Relaxed crystal structures

Li3TeS3Br (R3m), relaxed in r2SCAN:
{"group": "R3m", "cell": {"a": 7.745, "c": 11.01}, "sites": [["Li", "9b", 0.1524, 0.8476, 0], ["Te", "3a", 0, 0, 0.6743], ["S", "9b", 0.1576, 0.8424, 0.7724], ["Br", "3a", 0, 0, 0.3382]]}

Cu3TeS3Br (R3m), relaxed in r2SCAN:
{"group": "R3m", "cell": {"a": 7.409, "c": 10.409}, "sites": [["Cu", "9b", 0.1325, 0.8675, 0], ["Te", "3a", 0, 0, 0.6622], ["S", "9b", 0.1643, 0.8357, 0.7772], ["Br", "3a", 0, 0, 0.3426]]}

CdZn4Te5 (R3m), relaxed in r2SCAN:
{"group": "R3m", "cell": {"a": 4.378, "c": 53.925}, "sites": [["Cd", "3a", 0, 0, 0], ["Te", "3a", 0, 0, 0.0523], ["Zn", "3a", 0, 0, 0.4015], ["Te", "3a", 0, 0, 0.4506], ["Zn", "3a", 0, 0, 0.7998], ["Te", "3a", 0, 0, 0.8489], ["Zn", "3a", 0, 0, 0.1981], ["Te", "3a", 0, 0, 0.2472], ["Zn", "3a", 0, 0, 0.5963], ["Te", "3a", 0, 0, 0.6453]]}

Mg2Cd3Te5 (R3m), relaxed in r2SCAN:
{"group": "R3m", "cell": {"a": 4.616, "c": 56.41}, "sites": [["Cd", "3a", 0, 0, 0], ["Te", "3a", 0, 0, 0.0504], ["Mg", "3a", 0, 0, 0.3993], ["Te", "3a", 0, 0, 0.449], ["Cd", "3a", 0, 0, 0.7997], ["Te", "3a", 0, 0, 0.8501], ["Mg", "3a", 0, 0, 0.199], ["Te", "3a", 0, 0, 0.2487], ["Cd", "3a", 0, 0, 0.5993], ["Te", "3a", 0, 0, 0.6495]]}
